Relaxed crystal structures

Ba4SnP4 (P-43n), relaxed in r2SCAN+rVV10:
{"group": "P-43n", "cell": {"a": 13.312}, "sites": [["Ba", "8e", 0.8529, 0.8529, 0.8529], ["Ba", "24i", 0.4067, 0.147, 0.6345], ["Sn", "2a", 0, 0, 0], ["Sn", "6d", 0.25, 0, 0.5], ["P", "8e", 0.1093, 0.1093, 0.1093], ["P", "24i", 0.1464, 0.1168, 0.6085]]}

K5SnP3 (P21/c), relaxed in r2SCAN+rVV10:
{"group": "P2_1/n", "cell": {"a": 14.82, "b": 8.018, "c": 8.952, "beta": 89.8}, "sites": [["K", "4e", 0.4208, 0.1773, 0.0815], ["K", "4e", 0.7414, 0.1696, 0.079], ["K", "4e", 0.0924, 0.0032, 0.6885], ["K", "4e", 0.4241, 0.0152, 0.6649], ["K", "4e", 0.739, 0.0077, 0.6953], ["Sn", "4e", 0.0857, 0.1381, 0.0764], ["P", "4e", 0.0628, 0.8134, 0.0759], ["P", "4e", 0.2242, 0.2247, 0.9282], ["P", "4e", 0.0797, 0.2528, 0.341]]}

Cs5SnP3 (P21/c), relaxed in r2SCAN+rVV10:
{"group": "P2_1/n", "cell": {"a": 15.717, "b": 8.908, "c": 9.439, "beta": 89.52}, "sites": [["Cs", "4e", 0.4245, 0.1541, 0.0823], ["Cs", "4e", 0.7385, 0.18, 0.0734], ["Cs", "4e", 0.0915, -0.0041, 0.6774], ["Cs", "4e", 0.4137, 0.0204, 0.6425], ["Cs", "4e", 0.7558, 0.0318, 0.6918], ["Sn", "4e", 0.083, 0.1322, 0.0661], ["P", "4e", 0.0582, 0.8368, 0.0802], ["P", "4e", 0.2197, 0.1957, 0.9304], ["P", "4e", 0.0756, 0.2602, 0.3076]]}

Cs3K2SnP3 (P21/c), relaxed in r2SCAN+rVV10:
{"group": "P2_1/n", "cell": {"a": 15.362, "b": 8.89, "c": 8.777, "beta": 89.07}, "sites": [["K", "4e", 0.4214, 0.1469, 0.0855], ["K", "4e", 0.7435, 0.1684, 0.0743], ["Cs", "4e", 0.0929, -0.0051, 0.6549], ["Cs", "4e", 0.4076, 0.0212, 0.6508], ["Cs", "4e", 0.7532, 0.0221, 0.6853], ["Sn", "4e", 0.0834, 0.1363, 0.067], ["P", "4e", 0.0612, 0.8391, 0.0891], ["P", "4e", 0.2266, 0.186, 0.9217], ["P", "4e", 0.0759, 0.2747, 0.3237]]}

Cs2Rb3SnP3 (P21/c), relaxed in r2SCAN+rVV10:
{"group": "P2_1/n", "cell": {"a": 15.223, "b": 8.175, "c": 10.077, "beta": 87.44}, "sites": [["Cs", "4e", 0.4309, 0.2659, 0.0897], ["Cs", "4e", 0.7191, 0.1791, 0.0618], ["Rb", "4e", 0.113, -0.0325, 0.7334], ["Rb", "4e", 0.4313, 0.0108, 0.6657], ["Rb", "4e", 0.7187, -0.0054, 0.6939], ["Sn", "4e", 0.0876, 0.129, 0.0716], ["P", "4e", 0.0595, 0.8137, 0.0551], ["P", "4e", 0.2227, 0.2324, 0.9373], ["P", "4e", 0.0787, 0.2183, 0.3127]]}

Cs4RbSnP3 (P21/c), relaxed in r2SCAN+rVV10:
{"group": "P2_1/n", "cell": {"a": 15.543, "b": 8.519, "c": 9.897, "beta": 87.16}, "sites": [["Cs", "4e", 0.4286, 0.2772, 0.0909], ["Cs", "4e", 0.7267, 0.1879, 0.0621], ["Rb", "4e", 0.1115, -0.0276, 0.7288], ["Cs", "4e", 0.4292, 0.0142, 0.6806], ["Cs", "4e", 0.7127, 0.0009, 0.699], ["Sn", "4e", 0.0879, 0.1198, 0.0741], ["P", "4e", 0.0553, 0.8177, 0.0526], ["P", "4e", 0.223, 0.2124, 0.9376], ["P", "4e", 0.0788, 0.1979, 0.3217]]}

Cs5SnP3 (P21/c), relaxed in r2SCAN+rVV10:
{"group": "P2_1/n", "cell": {"a": 15.68, "b": 8.552, "c": 9.976, "beta": 87.22}, "sites": [["Cs", "4e", 0.4295, 0.2756, 0.0947], ["Cs", "4e", 0.7274, 0.1774, 0.0565], ["Cs", "4e", 0.1159, -0.024, 0.717], ["Cs", "4e", 0.4298, 0.0151, 0.6783], ["Cs", "4e", 0.7124, -0.0034, 0.698], ["Sn", "4e", 0.0869, 0.1206, 0.0761], ["P", "4e", 0.0551, 0.8187, 0.0516], ["P", "4e", 0.2212, 0.2182, 0.9445], ["P", "4e", 0.0806, 0.1998, 0.3222]]}

Rb5SnP3 (P21/c), relaxed in r2SCAN+rVV10:
{"group": "P2_1/n", "cell": {"a": 15.381, "b": 8.328, "c": 9.246, "beta": 89.68}, "sites": [["Rb", "4e", 0.4219, 0.1778, 0.082], ["Rb", "4e", 0.7412, 0.1779, 0.0784], ["Rb", "4e", 0.0937, 0.001, 0.6887], ["Rb", "4e", 0.4243, 0.0131, 0.6602], ["Rb", "4e", 0.7411, 0.013, 0.6991], ["Sn", "4e", 0.0844, 0.1341, 0.0754], ["P", "4e", 0.0597, 0.8209, 0.0727], ["P", "4e", 0.2208, 0.215, 0.9346], ["P", "4e", 0.0785, 0.2479, 0.3318]]}

CsRb4SnP3 (P21/c), relaxed in r2SCAN+rVV10:
{"group": "P2_1/n", "cell": {"a": 15.393, "b": 8.599, "c": 9.194, "beta": 89.33}, "sites": [["Rb", "4e", 0.4217, 0.1625, 0.0814], ["Rb", "4e", 0.7389, 0.1718, 0.0752], ["Rb", "4e", 0.0916, -0.0009, 0.6833], ["Rb", "4e", 0.418, 0.018, 0.648], ["Cs", "4e", 0.7487, 0.0166, 0.6905], ["Sn", "4e", 0.0822, 0.1362, 0.0687], ["P", "4e", 0.0609, 0.8299, 0.0801], ["P", "4e", 0.2196, 0.2055, 0.9238], ["P", "4e", 0.0716, 0.261, 0.3214]]}

CsRb4SnP3 (P21/c), relaxed in r2SCAN+rVV10:
{"group": "P2_1/n", "cell": {"a": 15.317, "b": 8.174, "c": 9.74, "beta": 88.09}, "sites": [["Cs", "4e", 0.4278, 0.2539, 0.0907], ["Rb", "4e", 0.7291, 0.1751, 0.0651], ["Rb", "4e", 0.109, 0.9768, 0.7203], ["Rb", "4e", 0.4309, 0.0112, 0.6742], ["Rb", "4e", 0.7198, 0.9976, 0.6919], ["Sn", "4e", 0.088, 0.1275, 0.0742], ["P", "4e", 0.0599, 0.8125, 0.0512], ["P", "4e", 0.2213, 0.2268, 0.932], ["P", "4e", 0.0826, 0.2169, 0.3243]]}

CsRb4SnP3 (C2/m), relaxed in r2SCAN+rVV10:
{"group": "C2/m", "cell": {"a": 9.374, "b": 15.904, "c": 8.028, "beta": 86.8}, "sites": [["Cs", "4h", 0, 0.139, 0.5], ["Rb", "4g", 0, 0.191, 0], ["Rb", "2b", 0, 0.5, 0], ["Rb", "2d", 0, 0.5, 0.5], ["Rb", "8j", 0.8336, 0.3352, 0.2606], ["Sn", "4i", 0.8342, 0, 0.1467], ["P", "4i", 0.1139, 0, 0.1805], ["P", "8j", 0.7002, 0.1348, 0.2343]]}

CsRb4SnP3 (P21/c), relaxed in r2SCAN+rVV10:
{"group": "P2_1/n", "cell": {"a": 15.419, "b": 8.354, "c": 9.479, "beta": 87.61}, "sites": [["Rb", "4e", 0.4229, 0.289, 0.0928], ["Rb", "4e", 0.7299, 0.171, 0.0662], ["Rb", "4e", 0.1116, 0.9833, 0.7159], ["Rb", "4e", 0.4311, 0.0152, 0.6843], ["Cs", "4e", 0.7111, 0.986, 0.7003], ["Sn", "4e", 0.0864, 0.1253, 0.0778], ["P", "4e", 0.0576, 0.8142, 0.0537], ["P", "4e", 0.2211, 0.2228, 0.9344], ["P", "4e", 0.0771, 0.2074, 0.3361]]}
